Relaxed point defects in Ba3Al2P4 (C2/c)

Each is one defect in a periodic cell, named by the atoms that it adds and removes. Nearby atoms may have rearranged, and its site needn't be the most stable one. Unless it was free, the lattice is the bulk crystal's, which may come from another functional.

One P vacancy (Al12Ba18P23, charge +3), loosely relaxed in r2SCAN+rVV10:
53
Lattice="0 10.4764 0 -7.1362 5.2382 7.2339 13.2517 0 6.4973" pbc="T T T"
Ba -0.25 1.068 1.638
Al 2.838 8.797 2.636
P 4.371 4.471 2.686
Ba 4.957 1.344 2.825
P -2.449 9.744 2.835
Ba -1.922 6.561 2.894
P 5.007 8.533 3.289
P -1.784 3.242 3.368
P 1.496 7.135 3.508
Ba 1.521 3.93 3.806
Al 3.817 6.464 3.902
Al -2.993 11.743 4.074
Ba 6.579 4.203 5.024
Ba -0.302 9.392 5.156
P 10.912 0.731 5.811
Ba 11.52 3.875 5.956
P 4.198 5.978 6.163
Al 9.28 6.514 6.156
P 11.592 7.22 6.244
P -2.585 11.203 6.367
Ba -2.067 3.917 6.477
Ba 4.812 9.072 6.521
P 4.708 12.401 6.537
Al -4.24 6.609 6.694
P -1.941 7.246 6.895
P 8.118 8.487 6.934
Al 2.511 11.859 6.933
P 1.249 3.303 7.046
Al 10.411 9.184 7.017
Ba 8.158 11.837 7.233
Al 3.612 3.983 7.271
P 8.795 4.511 7.402
P -5.475 8.54 7.415
Ba -5.506 11.822 7.425
Ba 1.366 6.595 7.453
P 1.85 9.758 7.544
Al -3.159 9.229 7.605
P -4.875 15.144 7.985
Ba 6.426 6.218 8.55
Ba -0.498 11.549 8.772
P 3.97 4.486 9.568
Al 9.163 3.932 9.712
Al 2.308 9.2 9.891
P 4.61 8.511 10.015
Ba 4.645 11.869 9.97
P 7.955 12.448 10.428
P 1.121 7.21 10.596
Ba 8.015 9.067 10.628
Al 3.426 6.528 10.719
P 8.65 5.939 10.932
Ba 1.238 14.364 11.015
P 1.761 11.197 11.074
Ba 6.18 14.768 11.939

One P vacancy (Al12Ba18P23, charge +1), loosely relaxed in r2SCAN+rVV10:
53
Lattice="0 10.4764 0 -7.1362 5.2382 7.2339 13.2517 0 6.4973" pbc="T T T"
Ba -0.053 1.147 1.722
P 4.139 4.452 2.501
Ba 4.913 1.342 2.82
P -2.381 9.778 2.84
Al 2.669 9.224 2.929
Ba -1.839 6.604 3.081
P 4.962 8.474 3.069
P -1.811 3.318 3.342
P 1.473 7.24 3.592
Al 3.743 6.51 3.746
Al -2.993 11.772 4.012
P 2.105 11.232 4.139
Ba 1.526 3.927 4.185
Ba 6.479 4.2 4.93
Ba -0.23 9.431 5.233
P 11.017 0.741 5.874
Ba 11.372 3.916 6.026
P 4.121 5.917 6.054
Al 9.249 6.562 6.206
Ba 4.748 9.095 6.261
P -2.692 11.1 6.309
P 11.596 7.183 6.372
Al 2.488 11.739 6.468
Ba -2.011 3.807 6.588
Al -4.162 6.548 6.608
P 4.798 12.423 6.592
P -1.835 7.089 6.826
P 8.114 8.565 6.894
Al 10.445 9.205 7.053
Ba 8.127 11.842 7.152
Al 3.634 3.932 7.325
P 1.311 13.703 7.261
P 8.647 4.534 7.367
Al -3.188 9.037 7.423
Ba 1.405 6.591 7.544
P 1.952 9.728 7.637
Ba -5.395 11.899 7.698
P -4.836 15.078 7.859
Ba 6.346 6.319 8.497
Ba -0.463 11.41 8.761
P 4.013 4.528 9.61
Al 9.115 3.979 9.656
Ba 4.572 11.834 9.791
Al 2.334 9.195 9.947
P 4.641 8.527 10.113
P 7.959 12.457 10.353
P 1.16 7.215 10.685
Ba 8.052 9.147 10.671
P 8.569 6.024 10.844
Al 3.467 6.527 10.814
Ba 1.191 14.334 10.881
P 1.768 11.198 11.142
Ba 6.214 14.674 11.958

One P vacancy (Al12Ba18P23, charge -1), loosely relaxed in r2SCAN+rVV10:
53
Lattice="0 10.4764 0 -7.1362 5.2382 7.2339 13.2517 0 6.4973" pbc="T T T"
Ba 0.057 0.981 1.885
P 4.286 4.506 2.6
Ba 4.604 1.303 2.881
Al 2.6 9.145 2.915
P -2.398 9.733 2.886
P 4.984 8.484 3.086
Ba -1.838 6.613 3.185
P -1.799 3.265 3.369
P 1.437 7.117 3.592
Al 3.767 6.533 3.787
Al -3.002 11.751 4.033
Ba 1.534 3.933 4.098
Ba 6.491 4.216 4.959
Ba -0.023 9.596 5.145
P 11.105 0.714 5.93
Ba 11.592 3.878 6.122
P 4.126 6.002 6.106
Al 9.306 6.526 6.18
Ba 4.768 9.132 6.248
P -2.609 11.167 6.324
Al 2.27 11.881 6.338
P 11.617 7.153 6.444
P 4.658 12.482 6.421
Ba -1.999 3.834 6.597
Al -4.289 6.484 6.628
P 8.138 8.549 6.849
P -1.965 7.186 6.853
Ba 8.178 11.837 7.042
Al 10.468 9.176 7.087
P 1.241 3.481 7.334
Al 3.569 4.01 7.324
P 8.711 4.503 7.337
P -5.455 8.455 7.395
Ba 1.316 6.718 7.49
Al -3.147 9.163 7.513
P 2.017 9.821 7.655
Ba -5.406 11.811 7.708
P -4.831 14.93 7.795
Ba 6.384 6.301 8.484
Ba -0.436 11.441 8.719
Al 9.133 3.94 9.624
P 4.071 4.492 9.62
Ba 4.507 11.782 9.598
Al 2.353 9.167 9.984
P 4.66 8.493 10.161
P 7.946 12.398 10.252
P 1.174 7.184 10.704
Ba 8.024 9.13 10.684
P 8.545 5.942 10.835
Ba 1.169 14.339 10.791
Al 3.495 6.488 10.863
P 1.785 11.203 11.117
Ba 6.217 14.561 11.962

One P vacancy (Al12Ba18P23, charge +2, atomic moments summing to 0.3 μB), relaxed in r2SCAN+rVV10:
53
Lattice="0 10.4764 0 -7.1362 5.2382 7.2339 13.2517 0 6.4973" pbc="T T T"
Ba -0.159 1.03 1.695
P 4.359 4.502 2.654
Ba 4.878 1.337 2.834
Al 2.73 8.964 2.767
P -2.441 9.738 2.845
Ba -1.901 6.572 2.944
P 4.973 8.543 3.233
P -1.787 3.245 3.354
P 1.47 7.153 3.555
Ba 1.524 3.919 3.846
Al 3.794 6.497 3.869
Al -2.99 11.745 4.059
Ba 6.562 4.207 5.009
Ba -0.262 9.429 5.196
P 10.962 0.731 5.841
Ba 11.556 3.867 6.011
P 4.178 5.975 6.144
Al 9.29 6.515 6.168
P 11.603 7.206 6.273
P -2.589 11.204 6.358
Ba -2.048 3.906 6.495
Ba 4.798 9.073 6.465
P 4.734 12.409 6.537
Al -4.253 6.571 6.685
Al 2.493 11.822 6.73
P -1.947 7.222 6.893
P 8.126 8.501 6.919
P 1.26 3.293 7.046
Al 10.432 9.184 7.028
Ba 8.178 11.841 7.213
Al 3.604 3.972 7.272
P 8.78 4.509 7.39
P -5.461 8.518 7.423
Ba 1.35 6.595 7.463
Ba -5.474 11.83 7.51
Al -3.145 9.212 7.575
P 1.877 9.752 7.572
P -4.862 15.053 7.897
Ba 6.415 6.236 8.532
Ba -0.466 11.55 8.76
P 3.96 4.498 9.571
Al 9.156 3.934 9.696
Al 2.311 9.2 9.919
Ba 4.614 11.857 9.894
P 4.614 8.511 10.046
P 7.957 12.438 10.403
P 1.125 7.212 10.618
Ba 8.018 9.087 10.66
Al 3.431 6.527 10.758
P 8.63 5.944 10.908
Ba 1.206 14.368 10.99
P 1.76 11.208 11.092
Ba 6.184 14.719 11.927

One Ba vacancy (Al12Ba17P24, charge -2), loosely relaxed in r2SCAN+rVV10:
53
Lattice="0 10.4764 0 -7.1362 5.2382 7.2339 13.2517 0 6.4973" pbc="T T T"
Ba 4.983 1.301 2.53
P 4.392 4.454 2.581
P -2.564 9.832 2.804
Al 2.759 9.171 2.927
Ba -1.904 6.672 3.126
P 5.036 8.43 3.093
P -1.87 3.329 3.373
Ba 1.447 3.546 3.516
P 1.523 7.174 3.597
Al 3.82 6.439 3.808
Al -3.027 11.808 4.044
P 2.422 11.163 4.178
Ba -0.191 9.693 4.889
Ba 6.546 4.05 4.968
P 10.652 0.679 5.802
P 4.278 5.943 6.105
Al 9.264 6.437 6.183
Ba 4.753 9.153 6.212
P -2.536 11.257 6.332
Ba 11.636 3.542 6.436
P 11.56 7.164 6.386
Ba -1.973 3.9 6.523
Al 2.591 11.782 6.457
P -1.947 7.283 6.647
Al -4.28 6.577 6.677
P 8.042 8.432 6.893
P 4.878 12.42 6.856
P 1.353 3.312 6.976
Ba 1.365 6.632 7.116
Al 10.328 9.168 7.064
P -5.421 8.584 7.34
Al 3.647 3.961 7.357
P 8.689 4.447 7.403
Al -3.113 9.241 7.473
P 1.945 9.745 7.547
Ba 8.071 11.78 7.456
Ba -5.39 11.922 7.606
P -4.743 15.076 7.921
Ba 6.332 6.256 8.526
Ba -0.361 11.502 8.726
Al 9.077 3.996 9.738
P 4.009 4.505 9.659
Al 2.311 9.197 9.847
Ba 4.577 11.868 10.104
P 4.605 8.537 10.249
P 1.072 7.181 10.329
P 7.899 12.53 10.573
Ba 7.931 9.132 10.669
Al 3.347 6.539 10.754
P 8.503 6.015 10.888
Ba 1.222 14.39 10.991
P 1.694 11.175 11.113
Ba 6.13 14.937 12.297

One Al vacancy (Al11Ba18P24, charge -3), loosely relaxed in r2SCAN+rVV10:
53
Lattice="0 10.4764 0 -7.1362 5.2382 7.2339 13.2517 0 6.4973" pbc="T T T"
Ba 0.038 1.103 1.774
P 4.287 4.495 2.543
Ba 4.969 1.367 2.796
Al 2.628 9.179 2.752
P -2.33 9.747 2.928
P 4.937 8.466 2.996
Ba -1.815 6.588 3.213
P -1.788 3.29 3.41
P 1.451 7.184 3.564
Al 3.738 6.522 3.746
P 2.228 11.081 4.011
Al -2.969 11.755 4.065
Ba 1.737 3.71 4.361
Ba 6.463 4.296 4.947
Ba -0.071 9.545 5.302
P 11.087 0.721 5.95
Ba 11.562 3.91 6.083
P 4.055 5.994 6.06
Ba 4.363 9.47 6.063
Al 9.315 6.555 6.251
P -2.574 11.207 6.361
P 4.939 2.147 6.55
Al -4.33 6.489 6.534
P 11.63 7.182 6.501
Ba -1.992 3.849 6.646
P -2.012 7.17 6.783
P 8.143 8.568 6.909
Ba 8.113 11.872 7.048
Al 10.468 9.212 7.143
P -5.47 8.511 7.198
Al 3.529 3.934 7.326
P 1.14 3.559 7.44
P 8.716 4.52 7.356
Ba 1.313 6.683 7.519
Al -3.169 9.17 7.469
Ba -5.42 11.764 7.684
P -4.915 14.925 7.682
P 1.906 9.662 7.852
Ba 6.253 6.329 8.361
Ba -0.321 11.501 8.738
Ba 4.429 11.752 9.522
Al 9.135 3.942 9.629
P 4.014 4.517 9.628
Al 2.31 9.093 10.046
P 4.646 8.471 10.214
P 7.969 12.391 10.279
Ba 7.986 9.12 10.491
P 8.493 5.959 10.752
P 1.147 7.121 10.813
Al 3.474 6.472 10.909
Ba 1.156 14.319 10.859
P 1.825 11.193 11.201
Ba 6.161 14.554 11.896

One Al vacancy (Al11Ba18P24, charge -2, atomic moments summing to 0.5 μB), loosely relaxed in r2SCAN+rVV10:
53
Lattice="0 10.4764 0 -7.1362 5.2382 7.2339 13.2517 0 6.4973" pbc="T T T"
Ba 0.03 1.109 1.776
P 4.305 4.499 2.548
Ba 4.978 1.355 2.722
Al 2.654 9.174 2.79
P -2.337 9.751 2.916
P 4.952 8.464 3.014
Ba -1.817 6.59 3.2
P -1.79 3.286 3.397
P 1.46 7.197 3.577
Al 3.744 6.52 3.748
P 2.266 11.103 4.043
Al -2.979 11.757 4.05
Ba 1.725 3.738 4.331
Ba 6.472 4.297 4.94
Ba -0.103 9.539 5.306
P 11.078 0.714 5.942
Ba 11.562 3.906 6.083
P 4.063 5.98 6.068
Ba 4.447 9.357 6.122
Al 9.304 6.548 6.248
P -2.583 11.212 6.355
P 4.823 2.113 6.507
Al -4.326 6.504 6.55
P 11.617 7.175 6.484
Ba -2.005 3.854 6.613
P -2.006 7.187 6.768
P 8.13 8.561 6.906
Al 10.462 9.2 7.132
Ba 8.135 11.863 7.05
P -5.474 8.516 7.209
Al 3.509 3.957 7.343
P 8.698 4.51 7.35
P 1.137 3.583 7.441
Ba 1.311 6.702 7.514
Al -3.171 9.177 7.468
Ba -5.426 11.767 7.688
P -4.898 14.952 7.724
P 1.934 9.684 7.829
Ba 6.274 6.332 8.398
Ba -0.329 11.514 8.72
Ba 4.417 11.752 9.55
Al 9.135 3.939 9.63
P 4.032 4.503 9.643
Al 2.297 9.097 10.044
P 4.632 8.477 10.195
P 7.959 12.394 10.274
Ba 7.992 9.118 10.51
P 8.507 5.947 10.771
P 1.146 7.122 10.807
Al 3.476 6.479 10.891
Ba 1.171 14.319 10.873
P 1.807 11.187 11.188
Ba 6.182 14.555 11.914

One interstitial P atom (Al12Ba18P25, charge +1), relaxed in r2SCAN+rVV10:
55
Lattice="0 10.4764 0 -7.1362 5.2382 7.2339 13.2517 0 6.4973" pbc="T T T"
Ba -0.166 1.184 1.698
P 4.36 4.476 2.618
P -2.486 9.814 2.849
Ba 4.911 1.361 2.853
Al 2.623 9.202 2.918
Ba -1.926 6.543 3.093
P 4.959 8.506 3.071
P 1.485 7.193 3.635
P -1.899 3.296 3.826
Al 3.793 6.508 3.764
Ba 1.578 3.898 3.976
P 2.059 11.222 4.078
Al -3.092 11.678 4.232
Ba 6.575 4.147 4.947
Ba -0.294 9.434 5.187
P 10.902 0.736 5.741
P 4.207 5.926 6.052
Al 9.413 6.579 6.184
Ba 4.765 9.066 6.265
Al 2.486 11.757 6.363
P 11.653 7.235 6.453
P -2.578 11.186 6.461
P 4.83 12.413 6.492
Al -4.35 6.521 6.683
P -2.028 7.155 6.835
Ba -2.041 3.875 6.905
P 8.121 8.469 6.862
Al 10.422 9.228 7.043
P 1.329 3.261 7.137
Al 3.638 3.924 7.229
Ba 8.202 11.816 7.239
Ba 1.359 6.597 7.323
P -5.506 8.556 7.288
P 8.987 4.495 7.546
Al -3.177 9.162 7.55
P 1.94 9.76 7.548
Ba -5.446 11.824 7.68
P -4.968 15.01 7.874
P 10.646 3.209 8.23
Ba 6.397 6.149 8.412
Ba -0.355 11.471 8.786
P 4.023 4.448 9.526
Ba 4.558 11.827 9.598
P 4.642 8.401 9.789
Al 2.342 9.132 9.805
Al 8.954 3.86 10.011
P 1.146 7.177 10.508
Ba 7.964 9.032 10.538
P 7.842 12.332 10.499
Al 3.446 6.471 10.655
P 8.464 5.956 10.887
Ba 1.235 14.35 10.9
P 1.902 11.106 11.163
Ba 6.082 14.66 11.996
Ba 4.532 9.287 12.782

One interstitial P atom (Al12Ba18P25, charge +3), relaxed in r2SCAN+rVV10:
55
Lattice="0 10.4764 0 -7.1362 5.2382 7.2339 13.2517 0 6.4973" pbc="T T T"
P 0.33 8.532 1.686
Ba -0.157 1.156 1.82
P 4.411 4.483 2.54
Ba 5.031 1.436 2.956
Al 2.826 9.258 2.953
P -2.533 9.792 2.96
P 5.064 8.537 3.068
P 1.401 7.252 3.2
Ba -2.046 6.518 3.309
P -1.881 3.293 3.466
Al 3.898 6.52 3.562
Ba 1.587 3.919 3.905
P 2.145 11.181 4.092
Al -3.016 11.749 4.136
Ba 6.536 4.293 4.969
Ba -0.178 9.344 5.168
P 10.986 0.725 5.873
P 3.924 6.032 5.9
Ba 11.565 3.94 6.002
Al 9.06 6.49 6.292
Ba 4.789 9.087 6.295
P -2.409 11.107 6.375
Al 2.511 11.759 6.382
P 4.828 2.026 6.465
Al -4.408 6.467 6.632
Ba -1.969 3.748 6.666
P -2.05 6.996 6.877
P 12.106 7.431 6.871
P 8.177 8.519 6.969
P 1.3 3.244 7.067
Al 3.561 3.976 7.164
Al 10.474 9.267 7.193
Ba 8.195 11.891 7.192
P -5.443 8.452 7.349
Ba -5.27 11.557 7.26
P 8.788 4.531 7.446
Al -3.089 9.077 7.499
Ba 1.315 6.571 7.64
P 2.024 9.755 7.64
P -4.959 14.746 7.889
Ba 6.276 6.229 8.463
Ba -0.258 11.488 8.769
P 3.905 4.552 9.493
Ba 4.607 11.838 9.536
Al 9.069 3.908 9.78
Al 2.409 9.205 9.964
P 4.674 8.501 10.067
P 7.893 12.395 10.419
Ba 7.913 9.065 10.558
Al 3.471 6.546 10.804
P 1.185 7.293 10.751
P 8.39 5.907 10.892
Ba 1.242 14.386 11.009
P 2.031 11.261 11.258
Ba 6.055 14.624 11.885

One interstitial P atom (Al12Ba18P25, charge -1), relaxed in r2SCAN+rVV10:
55
Lattice="0 10.4764 0 -7.1362 5.2382 7.2339 13.2517 0 6.4973" pbc="T T T"
Ba -0.035 1.138 1.719
P -0.527 4.024 2.116
P 4.32 4.528 2.555
Ba 4.898 1.396 2.753
P -2.469 9.827 2.79
Al 2.713 9.238 2.963
Ba -1.895 6.618 3.06
P 5.041 8.54 3.12
P -1.914 3.407 3.701
P 1.568 7.306 3.745
Al 3.837 6.553 3.781
Al -3.042 11.745 4.077
Ba 1.69 3.947 4.21
P 2.151 11.256 4.156
Ba 6.54 4.17 4.954
Ba -0.286 9.497 5.144
P 10.967 0.789 5.81
Ba 11.503 3.955 5.781
P 4.196 5.928 6.084
Al 9.28 6.544 6.196
P 11.553 7.279 6.302
Ba 4.734 9.114 6.286
P -2.622 11.229 6.37
Al 2.506 11.768 6.465
Al -4.243 6.511 6.571
P 4.828 12.43 6.617
Ba -1.975 3.86 6.808
P -1.916 7.168 6.801
P 8.084 8.544 6.849
Al 10.404 9.252 6.992
P -5.397 8.481 7.085
Ba 8.17 11.865 7.172
P 1.374 3.267 7.315
Al 3.681 3.952 7.35
P 8.78 4.491 7.355
Ba 1.377 6.641 7.38
Al -3.163 9.17 7.443
P 1.896 9.756 7.573
Ba -5.536 11.678 7.867
P -4.81 14.999 7.894
Ba 6.402 6.251 8.456
Ba -0.406 11.482 8.763
P 4.079 4.513 9.624
Al 9.053 3.981 9.692
Al 2.307 9.19 9.85
Ba 4.592 11.866 9.806
P 4.599 8.494 9.88
P 7.906 12.433 10.352
Ba 7.956 9.122 10.494
P 1.141 7.196 10.559
Al 3.462 6.53 10.733
P 8.489 5.991 10.82
Ba 1.251 14.359 10.9
P 1.8 11.165 11.125
Ba 6.239 14.673 12.048

One interstitial P atom (Al12Ba18P25, charge -3), loosely relaxed in r2SCAN+rVV10:
55
Lattice="0 10.4764 0 -7.1362 5.2382 7.2339 13.2517 0 6.4973" pbc="T T T"
Ba 0.021 1.153 1.753
P 0.232 8.727 1.893
Ba 4.82 1.194 2.474
P 4.348 4.406 2.568
P -2.719 9.884 2.802
Al 2.394 9.115 2.88
P 4.768 8.341 2.971
Ba -1.802 6.653 3.07
P -1.892 3.347 3.29
Al 3.824 6.349 3.916
Ba 1.554 3.771 3.961
P 1.556 6.883 4.027
Al -3.088 11.843 4.024
P 2.273 11.17 4.229
Ba 6.474 3.953 4.956
Ba -0.29 9.502 4.952
P 10.964 0.773 5.909
Al 9.128 6.479 6.109
Ba 4.653 9.137 6.085
Ba 11.519 3.898 6.203
P 4.351 5.862 6.199
P 11.404 7.137 6.297
P -2.509 11.285 6.277
Ba -1.907 3.929 6.43
Al -4.156 6.67 6.495
Al 2.52 11.751 6.538
P -1.841 7.337 6.654
P 8.013 8.531 6.758
P 4.823 12.36 6.86
Al 10.389 9.192 7.031
P 1.368 3.291 7.221
P 8.592 4.476 7.334
Ba 1.427 6.616 7.304
P -5.394 8.613 7.265
Ba 8.149 11.765 7.312
Al -3.076 9.237 7.423
Al 3.708 3.927 7.464
P 1.891 9.706 7.581
P -4.431 15.3 7.82
Ba -5.172 11.833 7.898
Ba 6.341 6.348 8.552
Ba -0.459 11.458 8.705
Al 9.047 4.03 9.649
P 4.075 4.502 9.754
Al 2.252 9.154 9.882
Ba 4.546 11.854 10.064
P 4.556 8.548 10.196
P 7.868 12.542 10.439
P 1.101 7.099 10.524
Ba 7.879 9.175 10.637
P 8.518 6.059 10.783
Ba 1.156 14.329 10.802
Al 3.426 6.517 10.865
P 1.592 11.135 11.059
Ba 6.347 14.681 12.335

One interstitial P atom (Al12Ba18P25, charge +2, atomic moments summing to 0.5 μB), loosely relaxed in r2SCAN+rVV10:
55
Lattice="0 10.4764 0 -7.1362 5.2382 7.2339 13.2517 0 6.4973" pbc="T T T"
Ba -0.17 1.187 1.783
P 0.686 8.669 1.848
P 4.41 4.504 2.577
Ba 5.043 1.441 2.933
P -2.523 9.774 2.868
Ba -1.999 6.546 3.017
Al 2.896 9.304 3.061
P 5.111 8.551 3.164
P -1.847 3.285 3.435
P 1.52 7.252 3.356
Al 3.938 6.534 3.659
Ba 1.605 3.913 3.926
P 2.143 11.236 4.115
Al -3.019 11.741 4.102
Ba 6.558 4.261 5.015
Ba -0.241 9.383 5.155
P 10.949 0.706 5.865
Ba 11.495 3.868 5.971
P 3.991 5.988 5.978
Al 9.245 6.497 6.25
P 11.557 7.187 6.338
Ba 4.788 9.08 6.399
P -2.499 11.156 6.366
Al 2.522 11.751 6.417
Ba -1.937 3.813 6.582
Al -4.322 6.556 6.624
P 4.829 12.451 6.576
P -2.003 7.088 6.883
P 8.085 8.479 6.968
P 1.312 3.256 7.085
Al 10.395 9.191 7.082
Al 3.592 3.946 7.242
Ba 8.162 11.849 7.227
P -5.454 8.489 7.334
Ba -5.418 11.608 7.261
P 8.747 4.491 7.432
Al -3.11 9.142 7.526
Ba 1.321 6.569 7.606
P 1.944 9.727 7.595
P -4.782 14.859 7.938
Ba 6.327 6.193 8.479
Ba -0.309 11.509 8.751
P 3.952 4.523 9.555
Al 9.098 3.907 9.744
Ba 4.564 11.848 9.751
Al 2.334 9.188 9.919
P 4.629 8.493 10.04
P 7.907 12.407 10.432
Ba 7.93 9.05 10.529
P 1.164 7.236 10.718
Al 3.456 6.524 10.789
P 8.496 5.91 10.902
Ba 1.269 14.354 11.05
P 1.831 11.19 11.162
Ba 6.12 14.665 11.991

One interstitial Ba atom (Al12Ba19P24, charge +2), loosely relaxed in r2SCAN+rVV10:
55
Lattice="0 10.4764 0 -7.1362 5.2382 7.2339 13.2517 0 6.4973" pbc="T T T"
Ba -0.061 1.592 1.74
Ba -0.096 8.738 1.716
P 4.376 4.516 2.516
Ba 4.948 1.422 2.757
P -2.544 9.849 2.849
Al 2.845 9.254 2.907
P 5.085 8.542 3.077
Ba -2.18 6.461 3.192
P -1.932 3.36 3.457
P 1.643 7.223 3.559
Al 3.917 6.531 3.713
P 2.096 11.226 4.046
Ba 1.66 4.008 4.055
Al -3.042 11.806 4.098
Ba 6.512 4.2 4.941
Ba -0.158 9.413 5.278
P 10.984 0.754 5.918
Ba 11.434 3.993 5.911
P 4.13 5.944 6.029
Al 9.12 6.532 6.208
Ba 4.723 9.115 6.245
P -2.428 11.221 6.319
P 11.405 7.221 6.361
Al 2.472 11.766 6.38
P 4.782 12.439 6.504
Ba -1.93 3.881 6.641
Al -4.283 6.578 6.566
P -1.95 7.169 6.734
P 7.964 8.552 6.871
Al 10.209 9.261 7.03
P 1.333 3.276 7.147
P -5.403 8.61 7.174
Ba 8.094 11.908 7.168
Al 3.633 3.947 7.256
P 8.663 4.525 7.406
Al -3.067 9.182 7.431
Ba -5.18 11.714 7.443
Ba 1.406 6.598 7.527
P 1.962 9.762 7.616
P -4.772 15.103 7.834
Ba 6.258 6.278 8.445
Ba -0.337 11.518 8.763
P 3.946 4.525 9.566
Al 8.992 3.938 9.725
Ba 4.474 11.823 9.662
Al 2.282 9.176 9.934
P 4.571 8.502 10.048
P 7.876 12.407 10.43
Ba 7.845 9.117 10.469
P 1.135 7.195 10.682
Al 3.435 6.524 10.817
P 8.365 5.971 10.852
Ba 1.202 14.351 10.923
P 1.775 11.182 11.144
Ba 6.069 14.649 11.849

One interstitial Al atom (Al13Ba18P24, charge +3), loosely relaxed in r2SCAN+rVV10:
55
Lattice="0 10.4764 0 -7.1362 5.2382 7.2339 13.2517 0 6.4973" pbc="T T T"
Ba -0.072 1.528 1.733
Al -0.08 8.589 1.727
P 4.234 4.527 2.529
P -2.028 9.662 2.765
Al 2.628 9.282 2.924
Ba 4.931 1.459 2.976
P 4.905 8.562 3.028
Ba -2.012 6.355 3.315
P 1.26 7.283 3.329
P -1.813 3.284 3.592
Al 3.728 6.571 3.607
Ba 1.543 3.971 4.132
P 2.029 11.236 4.108
Al -2.84 11.702 4.121
Ba 6.543 4.39 4.943
Ba -0.145 9.324 5.361
P 11.084 0.745 5.817
Ba 11.569 3.963 5.798
P 3.939 6.026 5.936
Al 9.359 6.564 6.331
Ba 4.763 9.094 6.277
P 4.784 2.056 6.423
P -2.448 11.089 6.361
Al 2.466 11.781 6.405
Al -4.445 6.455 6.565
P 11.831 7.271 6.637
Ba -2.133 14.261 6.78
P -2.097 7.008 6.897
P 8.196 8.564 6.92
Ba 8.175 1.457 6.976
Al 10.476 9.275 7.018
P -5.468 8.517 7.079
P 1.264 3.249 7.208
Al 3.555 3.99 7.202
P 8.844 4.519 7.392
Ba -5.298 11.583 7.41
Al -3.153 9.076 7.471
Ba 1.307 6.592 7.634
P 2.018 9.791 7.671
P -5.262 14.897 7.921
Ba 6.339 6.205 8.402
Ba -0.349 11.463 8.829
P 3.95 4.538 9.497
Ba 4.628 11.813 9.519
Al 9.13 3.837 9.688
P 4.696 8.479 9.955
Al 2.42 9.224 9.971
P 8.068 12.243 10.262
Ba 8.095 9.028 10.382
P 1.19 7.298 10.736
P 8.418 5.835 10.83
Al 3.5 6.537 10.759
Ba 1.226 14.347 10.893
P 2.029 11.262 11.242
Ba 6.109 14.516 11.782

P in place of one Ba atom (Al12Ba17P25, charge +1), relaxed in r2SCAN+rVV10:
54
Lattice="0 10.4764 0 -7.1362 5.2382 7.2339 13.2517 0 6.4973" pbc="T T T"
P 1.674 9.997 0.913
P 0.307 11.157 2.256
P 4.37 4.529 2.616
P -1.684 10.044 2.645
Ba 4.908 1.36 2.889
Ba -1.925 6.612 2.97
Al 2.579 9.044 2.984
P 4.865 8.54 3.142
P -1.801 3.43 3.4
Ba 1.377 3.71 3.538
P 1.423 7.074 3.617
Al 3.739 6.469 3.855
P 1.885 11.085 3.982
Al -2.786 11.845 3.979
Ba 6.545 4.24 4.966
Ba -0.267 9.275 5.353
P 10.835 0.636 5.682
P 4.223 5.995 6.136
Al 9.406 6.469 6.202
P 11.71 7.127 6.29
P -2.563 11.214 6.296
Ba 11.741 3.532 6.378
Al 2.313 11.791 6.39
P 4.646 12.38 6.4
Ba -2.174 3.959 6.492
Ba 4.767 9.076 6.456
Al -4.47 6.614 6.777
P 1.208 3.341 6.907
P -2.113 7.157 6.934
Al 10.667 9.197 6.996
Ba 8.105 11.859 7.085
Al 3.549 3.944 7.166
P 8.38 8.494 7.205
P -5.464 8.666 7.336
P 8.782 4.496 7.381
Ba 1.35 6.542 7.406
Al -3.16 9.237 7.568
P 1.916 9.787 7.624
Ba -5.446 11.858 7.61
Ba 6.421 6.265 8.533
Ba -0.435 11.647 8.758
P 3.931 4.485 9.474
Al 9.146 3.964 9.679
Ba 4.555 11.821 9.779
Al 2.321 9.236 9.952
P 4.646 8.539 10.136
P 8.074 12.382 10.291
P 1.112 7.244 10.553
Al 3.419 6.539 10.665
Ba 8.129 9.169 10.685
P 8.565 5.935 10.978
P 1.743 11.276 11.123
Ba 1.3 14.415 11.144
Ba 6.116 14.668 11.877

P in place of one Ba atom (Al12Ba17P25, charge -1), relaxed in r2SCAN+rVV10:
54
Lattice="0 10.4764 0 -7.1362 5.2382 7.2339 13.2517 0 6.4973" pbc="T T T"
P -1.148 1.482 2.442
P 4.349 4.406 2.567
P -2.524 10.213 2.68
Al 2.809 9.17 2.903
P 5.064 8.37 3.019
Ba -1.834 6.675 3.166
P -1.945 3.324 3.545
Ba 1.428 3.377 3.469
P 1.519 7.212 3.586
Al 3.799 6.41 3.768
P 2.615 11.104 4.245
Al -3.213 11.893 4.332
Ba -0.139 9.823 4.864
Ba 6.531 3.998 4.956
P 10.566 0.673 5.699
P 4.29 5.94 6.06
Al 9.303 6.43 6.222
Ba 4.789 9.166 6.151
Ba 11.652 3.514 6.339
P 11.582 7.222 6.443
P -2.517 11.277 6.431
Al 2.662 11.78 6.502
Al -4.267 6.588 6.634
P -1.951 7.316 6.576
Ba -1.908 3.885 6.76
P 4.933 12.431 6.884
P 1.374 3.285 6.973
Ba 1.368 6.646 7.036
P 8.084 8.42 6.967
Al 10.309 9.201 6.952
P -5.435 8.602 7.24
Al 3.664 3.958 7.323
P 8.714 4.404 7.367
Ba 8.053 11.786 7.435
Al -3.142 9.23 7.46
P 2.006 9.743 7.549
Ba -5.422 11.927 7.619
P -4.758 15.116 7.918
Ba 6.319 6.219 8.469
Ba -0.316 11.411 8.757
P 4.015 4.488 9.624
Al 8.991 4.01 9.685
Ba -2.078 6.541 9.712
Al 2.353 9.18 9.842
Ba 4.588 11.858 10.073
P 4.649 8.504 10.206
P 1.081 7.187 10.267
Ba 7.929 9.12 10.576
P 7.814 12.555 10.582
Al 3.344 6.522 10.661
P 8.551 6.024 10.833
Ba 1.222 14.394 10.983
P 1.734 11.145 11.163
Ba 6.139 4.528 12.268
